Relaxed structures from a DFT study of Mn on Nb's site at the 1/2⟨111⟩ screw dislocation in Nb (Im-3m)

They can include metastable forms and reference structures, such as a clean host or a free molecule. Learned potentials proposed many of the starting structures, and made any amorphous part.

The defect in the dipole's cell (MnNb404), relaxed in PBEsol with the first 222 atoms held:
405
Lattice="20.0833 -20.8592 1.4861 20.0833 20.8592 -1.4861 0 0 8.5031" pbc="T T T"
Nb 34.175 3.365 -0.151
Nb 6.013 5.881 -0.106
Nb 15.473 -1.025 0.122
Nb 30.237 1.029 0.224
Nb 10.142 3.651 0.221
Nb 30.234 5.734 0.209
Nb 27.484 -3.616 0.392
Nb 11.457 -8.085 0.644
Nb 11.462 -3.385 0.558
Nb 32.935 1.031 0.701
Nb 8.775 1.329 0.714
Nb 36.821 3.387 0.676
Nb 4.669 3.598 0.686
Nb 26.17 -1.316 1.019
Nb 18.139 -1.093 1.017
Nb 32.847 5.721 0.962
Nb 8.76 5.883 1.038
Nb 22.065 -3.538 1.114
Nb 18.024 -5.757 1.225
Nb 31.607 -1.334 1.165
Nb 7.447 -1.036 1.178
Nb 18.022 -15.104 1.255
Nb 22.016 -12.722 1.275
Nb 18.009 -10.43 1.293
Nb 22.019 -8.134 1.258
Nb 26.105 -5.878 1.344
Nb 14.088 -3.372 1.294
Nb 28.92 3.38 1.321
Nb 26.103 -10.428 1.428
Nb 14.072 -8.076 1.438
Nb 14.071 -12.788 1.451
Nb 35.56 1.017 1.526
Nb 3.401 1.272 1.47
Nb 10.148 -5.739 1.67
Nb 30.24 -3.655 1.658
Nb 10.145 -1.034 1.655
Nb 7.389 3.617 1.793
Nb 20.811 -1.182 1.946
Nb 31.551 3.379 1.945
Nb 20.809 -19.681 2.008
Nb 31.542 8.079 2.007
Nb 20.682 -5.812 2.14
Nb 24.762 -3.595 2.12
Nb 16.736 -3.391 2.119
Nb 28.871 -1.329 2.136
Nb 12.847 -1.041 2.131
Nb 20.678 -15.047 2.173
Nb 20.67 -10.429 2.211
Nb 16.691 -12.777 2.273
Nb 24.733 -12.705 2.3
Nb 24.736 -8.151 2.282
Nb 16.692 -8.084 2.259
Nb 12.761 -5.727 2.421
Nb 38.224 1.089 2.424
Nb 6.077 1.315 2.434
Nb 12.764 -10.432 2.472
Nb 28.852 -5.884 2.488
Nb 27.535 1.036 2.581
Nb 11.511 1.324 2.578
Nb 34.175 3.365 2.683
Nb 6.013 5.881 2.729
Nb 8.831 -3.384 2.768
Nb 23.49 -1.273 2.89
Nb 19.394 -3.457 3.008
Nb 15.473 -1.025 2.956
Nb 30.234 5.734 3.043
Nb 19.392 -17.403 3.054
Nb 19.336 -8.107 3.14
Nb 23.378 -5.862 3.127
Nb 30.237 1.029 3.058
Nb 10.142 3.651 3.055
Nb 15.39 -15.137 3.239
Nb 23.371 -14.994 3.162
Nb 19.334 -12.752 3.156
Nb 23.37 -10.428 3.205
Nb 15.388 -5.726 3.211
Nb 27.484 -3.616 3.227
Nb 15.38 -10.431 3.275
Nb 27.473 -12.699 3.39
Nb 27.478 -8.159 3.373
Nb 11.462 -3.385 3.392
Nb 11.457 -8.085 3.478
Nb 32.935 1.031 3.535
Nb 8.775 1.329 3.548
Nb 36.821 3.387 3.51
Nb 4.669 3.598 3.52
Nb 32.847 5.721 3.796
Nb 22.065 -3.538 3.949
Nb 26.17 -1.316 3.853
Nb 18.139 -1.093 3.851
Nb 8.76 5.883 3.872
Nb 22.059 -17.322 4
Nb 31.607 -1.334 3.999
Nb 7.447 -1.036 4.012
Nb 18.022 -15.104 4.089
Nb 22.016 -12.722 4.109
Nb 18.009 -10.43 4.128
Nb 22.019 -8.134 4.092
Nb 18.024 -5.757 4.059
Nb 14.088 -3.372 4.128
Nb 26.105 -5.878 4.179
Nb 28.92 3.38 4.155
Nb 14.071 -12.788 4.286
Nb 26.103 -10.428 4.262
Nb 14.072 -8.076 4.272
Nb 3.401 1.272 4.305
Nb 35.56 1.017 4.36
Nb 10.148 -5.739 4.504
Nb 30.24 -3.655 4.492
Nb 10.145 -1.034 4.489
Nb 7.389 3.617 4.627
Nb 20.809 -19.681 4.843
Nb 20.811 -1.182 4.78
Nb 31.551 3.379 4.78
Nb 31.542 8.079 4.841
Nb 20.678 -15.047 5.007
Nb 20.67 -10.429 5.046
Nb 20.682 -5.812 4.975
Nb 24.762 -3.596 4.954
Nb 16.736 -3.391 4.953
Nb 28.871 -1.329 4.97
Nb 12.847 -1.041 4.966
Nb 16.691 -12.777 5.107
Nb 24.733 -12.705 5.135
Nb 24.736 -8.151 5.116
Nb 16.692 -8.084 5.093
Nb 12.764 -10.432 5.306
Nb 28.852 -5.884 5.322
Nb 12.761 -5.727 5.255
Nb 38.224 1.089 5.258
Nb 6.077 1.315 5.268
Nb 27.535 1.036 5.416
Nb 11.511 1.324 5.412
Nb 34.175 3.365 5.518
Nb 8.831 -3.384 5.602
Nb 6.013 5.881 5.563
Nb 23.49 -1.273 5.725
Nb 19.394 -3.457 5.843
Nb 15.473 -1.025 5.79
Nb 19.392 -17.404 5.888
Nb 30.237 1.029 5.892
Nb 10.142 3.651 5.89
Nb 30.234 5.734 5.878
Nb 23.371 -14.994 5.996
Nb 19.334 -12.752 5.99
Nb 23.37 -10.427 6.039
Nb 19.336 -8.107 5.975
Nb 23.378 -5.862 5.961
Nb 15.388 -5.726 6.045
Nb 15.39 -15.137 6.073
Nb 15.38 -10.431 6.11
Nb 27.484 -3.616 6.061
Nb 27.473 -12.699 6.225
Nb 27.478 -8.159 6.207
Nb 11.462 -3.385 6.226
Nb 11.457 -8.085 6.313
Nb 36.821 3.387 6.344
Nb 32.935 1.031 6.37
Nb 8.775 1.329 6.382
Nb 4.669 3.598 6.355
Nb 32.847 5.721 6.63
Nb 26.17 -1.316 6.688
Nb 18.139 -1.093 6.686
Nb 8.76 5.883 6.706
Nb 22.059 -17.322 6.834
Nb 22.065 -3.538 6.783
Nb 31.607 -1.334 6.833
Nb 7.447 -1.036 6.847
Nb 18.022 -15.104 6.923
Nb 22.016 -12.722 6.943
Nb 22.019 -8.134 6.926
Nb 18.024 -5.757 6.894
Nb 18.009 -10.43 6.962
Nb 26.105 -5.878 7.013
Nb 14.088 -3.372 6.962
Nb 28.92 3.38 6.99
Nb 14.071 -12.788 7.12
Nb 26.103 -10.428 7.097
Nb 14.072 -8.075 7.106
Nb 3.401 1.272 7.139
Nb 35.56 1.017 7.195
Nb 10.148 -5.739 7.339
Nb 30.24 -3.655 7.327
Nb 10.145 -1.034 7.324
Nb 7.389 3.617 7.461
Nb 20.811 -1.182 7.614
Nb 31.551 3.379 7.614
Nb 20.809 -19.681 7.677
Nb 31.542 8.079 7.675
Nb 20.678 -15.047 7.841
Nb 20.682 -5.812 7.809
Nb 24.762 -3.595 7.789
Nb 16.736 -3.391 7.787
Nb 28.871 -1.329 7.804
Nb 12.847 -1.041 7.8
Nb 16.691 -12.777 7.942
Nb 20.67 -10.429 7.88
Nb 16.692 -8.084 7.927
Nb 24.733 -12.705 7.969
Nb 24.736 -8.151 7.951
Nb 12.764 -10.432 8.14
Nb 12.761 -5.727 8.089
Nb 38.224 1.089 8.092
Nb 6.077 1.315 8.103
Nb 28.852 -5.884 8.157
Nb 11.511 1.324 8.247
Nb 27.535 1.036 8.25
Nb 8.831 -3.384 8.437
Nb 23.49 -1.273 8.559
Nb 19.392 -17.403 8.723
Nb 19.394 -3.457 8.677
Nb 23.371 -14.994 8.831
Nb 19.334 -12.752 8.824
Nb 19.336 -8.107 8.809
Nb 23.378 -5.862 8.795
Nb 15.39 -15.137 8.907
Nb 15.38 -10.431 8.944
Nb 23.37 -10.427 8.874
Nb 15.388 -5.726 8.88
Nb 27.478 -8.159 9.042
Nb 27.473 -12.699 9.059
Nb 22.059 -17.322 9.669
Nb 20.989 17.392 -1.175
Nb 11.532 10.426 -0.658
Nb 27.61 10.428 -0.59
Nb 23.666 8.087 -0.378
Nb 15.663 8.161 -0.402
Nb 15.667 12.685 -0.419
Nb 23.667 12.765 -0.392
Nb 19.704 5.833 -0.259
Nb 19.711 10.424 -0.255
Nb 19.709 15.018 -0.291
Nb 15.623 3.596 -0.239
Nb 19.571 1.183 -0.067
Nb 19.574 19.671 -0.13
Nb 10.15 8.156 0.205
Nb 36.983 -1.282 0.411
Nb 4.821 -1.024 0.352
Nb 26.295 8.077 0.444
Nb 26.296 12.777 0.431
Nb 14.289 5.88 0.536
Nb 14.292 10.424 0.452
Nb 26.291 3.37 0.584
Nb 18.371 8.149 0.627
Nb 22.352 10.426 0.589
Nb 18.375 12.699 0.611
Nb 22.351 15.086 0.626
Nb 22.349 5.766 0.655
Nb 18.325 17.302 0.715
Nb 31.627 -5.891 0.842
Nb 18.319 3.548 0.765
Nb 7.529 -5.729 0.918
Nb 22.241 1.092 0.861
Nb 14.215 1.314 0.861
Nb 35.717 -3.608 1.196
Nb 3.558 -3.397 1.2
Nb 28.919 8.08 1.237
Nb 12.913 8.159 1.336
Nb 12.918 12.689 1.318
Nb 24.978 10.427 1.448
Nb 12.9 3.615 1.488
Nb 24.983 5.728 1.499
Nb 17.086 10.423 1.531
Nb 24.981 15.126 1.471
Nb 17.015 5.878 1.595
Nb 20.998 8.177 1.596
Nb 21.002 12.675 1.581
Nb 17.023 14.968 1.561
Nb 10.144 -10.432 1.685
Nb 30.238 -8.161 1.672
Nb 20.988 3.464 1.701
Nb 20.99 17.388 1.655
Nb 24.907 1.023 1.755
Nb 16.894 1.274 1.825
Nb 34.381 -5.893 1.987
Nb 6.205 -3.373 2.029
Nb 11.536 5.882 2.226
Nb 11.534 10.426 2.178
Nb 27.609 10.427 2.245
Nb 34.308 -1.324 2.28
Nb 2.157 -1.097 2.289
Nb 27.615 5.726 2.293
Nb 15.66 8.156 2.429
Nb 15.663 12.69 2.411
Nb 23.671 12.763 2.439
Nb 28.858 -10.43 2.532
Nb 23.67 8.09 2.453
Mn 19.717 10.424 2.503
Nb 19.702 15.023 2.539
Nb 23.641 3.394 2.592
Nb 15.624 3.598 2.595
Nb 19.698 5.827 2.571
Nb 8.835 -8.084 2.709
Nb 19.573 19.67 2.705
Nb 19.571 1.185 2.767
Nb 32.996 -3.625 2.923
Nb 10.152 8.156 3.039
Nb 36.983 -1.282 3.245
Nb 4.821 -1.024 3.186
Nb 26.299 8.078 3.279
Nb 14.299 10.423 3.278
Nb 26.299 12.777 3.266
Nb 26.29 3.372 3.418
Nb 14.287 5.877 3.372
Nb 18.406 8.212 3.424
Nb 22.275 10.426 3.39
Nb 18.41 12.633 3.407
Nb 22.346 5.773 3.479
Nb 22.348 15.079 3.45
Nb 18.315 3.546 3.602
Nb 18.321 17.304 3.551
Nb 31.628 -5.89 3.677
Nb 22.24 1.093 3.694
Nb 14.213 1.313 3.696
Nb 7.53 -5.73 3.753
Nb 35.718 -3.61 4.03
Nb 3.558 -3.399 4.035
Nb 28.921 8.081 4.07
Nb 12.917 8.16 4.172
Nb 12.921 12.69 4.155
Nb 12.899 3.613 4.322
Nb 24.981 5.732 4.334
Nb 17.03 10.423 4.335
Nb 24.982 10.427 4.269
Nb 24.98 15.122 4.307
Nb 17.012 5.872 4.416
Nb 21.034 8.119 4.401
Nb 21.036 12.732 4.385
Nb 17.019 14.973 4.381
Nb 10.148 -10.432 4.519
Nb 30.24 -8.161 4.506
Nb 20.986 3.469 4.536
Nb 20.988 17.384 4.491
Nb 24.906 1.024 4.59
Nb 16.893 1.272 4.658
Nb 34.379 -5.89 4.823
Nb 6.204 -3.375 4.863
Nb 11.532 10.426 5.011
Nb 34.306 -1.322 5.115
Nb 2.156 -1.098 5.122
Nb 27.616 5.727 5.127
Nb 11.535 5.881 5.06
Nb 27.609 10.428 5.079
Nb 15.673 12.692 5.241
Nb 23.671 8.099 5.284
Nb 15.67 8.154 5.259
Nb 19.711 10.425 5.263
Nb 23.672 12.754 5.27
Nb 28.858 -10.43 5.367
Nb 23.642 3.392 5.426
Nb 15.622 3.596 5.43
Nb 19.693 5.832 5.403
Nb 19.697 15.018 5.37
Nb 8.836 -8.085 5.542
Nb 19.571 19.669 5.538
Nb 19.569 1.185 5.601
Nb 32.995 -3.624 5.756
Nb 10.152 8.157 5.872
Nb 4.82 -1.026 6.02
Nb 36.982 -1.28 6.079
Nb 26.302 8.074 6.11
Nb 14.286 10.424 6.121
Nb 26.303 12.781 6.096
Nb 14.284 5.878 6.202
Nb 26.291 3.371 6.251
Nb 22.354 5.76 6.323
Nb 18.373 8.149 6.292
Nb 22.349 10.425 6.258
Nb 18.376 12.698 6.276
Nb 22.357 15.093 6.294
Nb 18.318 3.544 6.433
Nb 18.324 17.307 6.382
Nb 31.627 -5.889 6.51
Nb 22.24 1.092 6.528
Nb 14.213 1.312 6.53
Nb 7.531 -5.73 6.586
Nb 35.716 -3.608 6.865
Nb 3.559 -3.397 6.869
Nb 28.921 8.08 6.907
Nb 12.913 8.157 7.008
Nb 12.917 12.692 6.99
Nb 24.994 10.427 7.104
Nb 24.985 15.126 7.143
Nb 12.9 3.614 7.158
Nb 24.986 5.728 7.17
Nb 21.033 8.121 7.237
Nb 17.032 10.423 7.173
Nb 21.036 12.729 7.222
Nb 17.015 14.984 7.217
Nb 30.239 -8.161 7.34
Nb 17.008 5.863 7.251
Nb 10.146 -10.432 7.352
Nb 24.907 1.022 7.425
Nb 20.987 3.461 7.374
Nb 16.894 1.274 7.494
Nb 34.376 -5.89 7.653
Nb 6.204 -3.374 7.696
Nb 34.306 -1.322 7.95
Nb 11.535 5.883 7.894
Nb 2.156 -1.097 7.956
Nb 27.615 5.725 7.962
Nb 28.857 -10.43 8.201
Nb 23.642 3.393 8.259
Nb 8.837 -8.084 8.379
Nb 32.996 -3.625 8.592

The defect in the perfect supercell (MnNb215), relaxed in PBEsol with the first 36 atoms held:
216
Lattice="21.3781 0 -0.9448 12.0252 20.8283 0 0 0 8.5031" pbc="T T T"
Nb 8.017 9.257 0
Nb 12.025 11.571 0
Nb 24.05 13.886 0
Nb 20.042 16.2 0
Nb 10.689 9.257 0.945
Nb 6.681 11.571 0.945
Nb 18.706 13.886 0.945
Nb 22.714 16.2 0.945
Nb 9.353 6.943 1.89
Nb 9.353 11.571 1.89
Nb 21.378 13.886 1.89
Nb 21.378 18.514 1.89
Nb 8.017 9.257 2.834
Nb 12.025 11.571 2.834
Nb 24.05 13.886 2.834
Nb 20.042 16.2 2.834
Nb 10.689 9.257 3.779
Nb 6.681 11.571 3.779
Nb 18.706 13.886 3.779
Nb 22.714 16.2 3.779
Nb 9.353 6.943 4.724
Nb 9.353 11.571 4.724
Nb 21.378 13.886 4.724
Nb 21.378 18.514 4.724
Nb 8.017 9.257 5.669
Nb 12.025 11.571 5.669
Nb 24.05 13.886 5.669
Nb 20.042 16.2 5.669
Nb 10.689 9.257 6.614
Nb 6.681 11.571 6.614
Nb 18.706 13.886 6.614
Nb 22.714 16.2 6.614
Nb 9.353 6.943 7.558
Nb 9.353 11.571 7.558
Nb 21.378 13.886 7.558
Nb 21.378 18.514 7.558
Nb 21.334 0.077 -0.919
Nb 8.013 0.001 0.001
Nb 16.051 0.011 0.003
Nb 3.984 2.314 0.007
Nb 12.032 2.314 0
Mn 20.041 2.313 0.001
Nb 8.012 4.629 0.002
Nb 16.051 4.62 0.001
Nb 24.032 4.617 -0.002
Nb 12.032 6.938 0.001
Nb 20.042 6.923 0
Nb 24.046 9.249 -0.004
Nb 16.039 9.25 0.002
Nb 20.043 11.565 0.001
Nb 8.019 13.89 0.002
Nb 16.033 13.885 -0.001
Nb 12.026 16.212 -0.004
Nb 28.064 16.208 0.004
Nb 16.023 18.52 -0.004
Nb 24.056 18.518 0.001
Nb 32.068 18.534 0
Nb 2.655 0.009 0.944
Nb 10.694 0 0.944
Nb 18.751 0.08 0.92
Nb 6.674 2.314 0.945
Nb 14.722 2.315 0.939
Nb 22.626 2.312 0.919
Nb 10.694 4.628 0.944
Nb 18.75 4.552 0.919
Nb 6.675 6.939 0.944
Nb 22.703 6.921 0.936
Nb 18.705 9.246 0.949
Nb 14.698 11.572 0.946
Nb 22.712 11.567 0.943
Nb 10.688 13.892 0.944
Nb 26.723 13.887 0.947
Nb 14.693 16.207 0.943
Nb 30.73 16.212 0.949
Nb 18.7 18.519 0.944
Nb 14.708 6.937 0.95
Nb 26.733 18.521 0.95
Nb 5.335 0.007 1.892
Nb 13.375 0.006 1.889
Nb 21.368 0.016 1.884
Nb 9.356 2.315 1.89
Nb 17.389 2.315 1.887
Nb 5.335 4.622 1.892
Nb 13.376 4.622 1.889
Nb 21.367 4.611 1.882
Nb 17.38 6.929 1.886
Nb 25.374 6.932 1.886
Nb 21.376 9.242 1.887
Nb 5.341 9.252 1.887
Nb 13.365 9.255 1.889
Nb 17.37 11.569 1.891
Nb 25.384 11.568 1.888
Nb 13.358 13.89 1.888
Nb 29.395 13.889 1.891
Nb 17.366 16.206 1.888
Nb 25.39 16.203 1.891
Nb 13.35 18.535 1.881
Nb 29.405 18.531 1.887
Nb 8.016 0.001 2.834
Nb 16.058 0.007 2.832
Nb 3.992 2.314 2.828
Nb 12.031 2.314 2.834
Nb 20.043 2.314 2.76
Nb 8.016 4.628 2.834
Nb 16.058 4.622 2.832
Nb 24.033 4.611 2.83
Nb 12.032 6.94 2.835
Nb 20.036 6.918 2.831
Nb 16.037 9.253 2.838
Nb 24.047 9.251 2.831
Nb 20.041 11.566 2.834
Nb 16.031 13.889 2.834
Nb 12.023 16.216 2.832
Nb 28.063 16.206 2.839
Nb 16.021 18.524 2.833
Nb 24.057 18.517 2.834
Nb 32.061 18.539 2.832
Nb 2.655 0.017 3.774
Nb 10.693 0 3.778
Nb 18.717 0.019 3.785
Nb 6.676 2.315 3.781
Nb 14.704 2.313 3.786
Nb 22.692 2.314 3.782
Nb 10.693 4.628 3.778
Nb 18.717 4.61 3.783
Nb 6.676 6.938 3.778
Nb 14.705 6.937 3.78
Nb 22.71 6.935 3.78
Nb 18.708 9.249 3.779
Nb 14.698 11.572 3.78
Nb 22.713 11.567 3.776
Nb 10.687 13.892 3.779
Nb 26.723 13.887 3.78
Nb 14.694 16.204 3.777
Nb 30.733 16.209 3.779
Nb 18.701 18.519 3.778
Nb 26.729 18.521 3.781
Nb 5.337 0.003 4.723
Nb 13.369 0.003 4.726
Nb 21.367 0.02 4.721
Nb 9.353 2.314 4.724
Nb 17.392 2.315 4.722
Nb 5.337 4.626 4.723
Nb 13.369 4.625 4.726
Nb 21.367 4.609 4.719
Nb 17.374 6.938 4.721
Nb 25.38 6.936 4.722
Nb 21.377 9.247 4.724
Nb 5.341 9.253 4.721
Nb 13.364 9.254 4.727
Nb 17.372 11.568 4.726
Nb 25.386 11.57 4.723
Nb 13.359 13.889 4.722
Nb 17.367 16.203 4.721
Nb 25.389 16.204 4.728
Nb 13.358 18.519 4.727
Nb 29.399 18.521 4.723
Nb 8.013 0.001 5.67
Nb 16.051 0.017 5.675
Nb 4.002 2.315 5.663
Nb 12.03 2.314 5.668
Nb 20.041 2.314 5.745
Nb 8.013 4.629 5.67
Nb 16.052 4.612 5.674
Nb 24.025 4.621 5.672
Nb 12.03 6.938 5.67
Nb 20.049 6.918 5.673
Nb 16.037 9.253 5.671
Nb 24.047 9.251 5.664
Nb 20.044 11.565 5.669
Nb 8.018 13.89 5.672
Nb 16.033 13.885 5.668
Nb 12.023 16.208 5.67
Nb 28.062 16.206 5.672
Nb 16.026 18.52 5.669
Nb 24.054 18.518 5.67
Nb 32.073 18.539 5.673
Nb 2.648 0.007 6.617
Nb 10.69 0.001 6.614
Nb 18.717 0.017 6.621
Nb 6.675 2.315 6.615
Nb 14.714 2.315 6.62
Nb 22.695 2.314 6.616
Nb 10.69 4.627 6.614
Nb 18.716 4.612 6.62
Nb 6.674 6.94 6.614
Nb 14.71 6.933 6.616
Nb 22.705 6.926 6.617
Nb 18.709 9.242 6.617
Nb 14.7 11.568 6.615
Nb 22.714 11.568 6.613
Nb 10.69 13.891 6.614
Nb 26.725 13.889 6.615
Nb 14.694 16.205 6.611
Nb 30.733 16.215 6.617
Nb 18.699 18.517 6.614
Nb 26.735 18.524 6.617
Nb 5.33 0.007 7.56
Nb 13.371 0.007 7.557
Nb 9.35 2.315 7.558
Nb 17.458 2.316 7.586
Nb 21.332 4.548 7.585
Nb 5.33 4.622 7.56
Nb 13.371 4.622 7.557
Nb 17.382 6.922 7.567
Nb 25.376 6.936 7.553
Nb 21.379 9.245 7.555
Nb 5.342 9.254 7.557
Nb 13.365 9.252 7.56
Nb 17.373 11.568 7.56
Nb 25.386 11.57 7.556
Nb 13.361 13.888 7.557
Nb 17.366 16.202 7.559
Nb 25.39 16.205 7.561
Nb 13.351 18.529 7.563
Nb 29.407 18.536 7.568
